Relaxed point defects in MgSe (P63mc)

Each is one defect in a periodic cell, named by the atoms that it adds and removes. Nearby atoms may have rearranged, and its site needn't be the most stable one. Unless it was free, the lattice is the bulk crystal's, which may come from another functional.

One Se vacancy (Mg36Se35), relaxed in r2SCAN:
71
Lattice="-12.6681 0 0 6.334 -10.9709 0 0 0 13.6251" pbc="T T T"
Mg -2.114 -8.529 0.011
Mg 2.114 -8.529 0.011
Mg -8.447 -4.881 0.011
Mg -4.221 -4.881 0.011
Mg -10.562 -1.218 0.011
Mg -2.106 -1.218 0.011
Mg -6.334 -8.533 0.346
Se -2.158 -8.54 2.591
Se 2.158 -8.54 2.591
Se -8.416 -4.913 2.591
Se -4.252 -4.913 2.591
Se 0 -4.876 2.569
Se -10.574 -1.175 2.591
Se -6.334 -1.219 2.572
Se -2.094 -1.175 2.591
Mg -4.42 -9.638 3.295
Mg 4.42 -9.638 3.295
Mg -6.334 -6.323 3.295
Mg 0 -9.749 3.403
Mg -2.114 -6.096 3.401
Mg 2.114 -6.096 3.401
Mg -8.447 -2.439 3.403
Mg -4.221 -2.439 3.403
Mg 0 -2.435 3.401
Se -4.26 -9.73 5.904
Se 4.26 -9.73 5.904
Se -6.334 -6.138 5.904
Se 0 -9.746 5.986
Se -2.112 -6.095 5.986
Se 2.112 -6.095 5.986
Se -8.45 -2.441 5.986
Se -4.218 -2.441 5.986
Se 0 -2.437 5.986
Mg -6.334 -8.533 6.839
Mg -2.138 -8.542 6.788
Mg 2.138 -8.542 6.788
Mg -8.424 -4.895 6.788
Mg -4.244 -4.895 6.788
Mg 0 -4.876 6.813
Mg -10.562 -1.191 6.788
Mg -6.334 -1.219 6.805
Mg -2.106 -1.191 6.788
Se -6.334 -8.533 9.413
Se -2.133 -8.547 9.386
Se 2.133 -8.547 9.386
Se -8.422 -4.887 9.386
Se -4.246 -4.887 9.386
Se 0 -4.876 9.392
Se -10.555 -1.193 9.386
Se -6.334 -1.219 9.39
Se -2.113 -1.193 9.386
Mg 0 -9.746 10.206
Mg -2.12 -6.1 10.202
Mg 2.12 -6.1 10.202
Mg -8.451 -2.441 10.206
Mg -4.217 -2.441 10.206
Mg 0 -2.428 10.202
Mg -4.24 -9.742 10.285
Mg 4.24 -9.742 10.285
Mg -6.334 -6.115 10.285
Se 0 -9.746 12.796
Se -2.114 -6.096 12.786
Se 2.114 -6.096 12.786
Se -8.451 -2.441 12.796
Se -4.217 -2.441 12.796
Se 0 -2.435 12.786
Se -4.272 -9.723 12.887
Se 4.272 -9.723 12.887
Se -6.334 -6.152 12.887
Mg 0 -4.876 13.607
Mg -6.334 -1.219 13.615
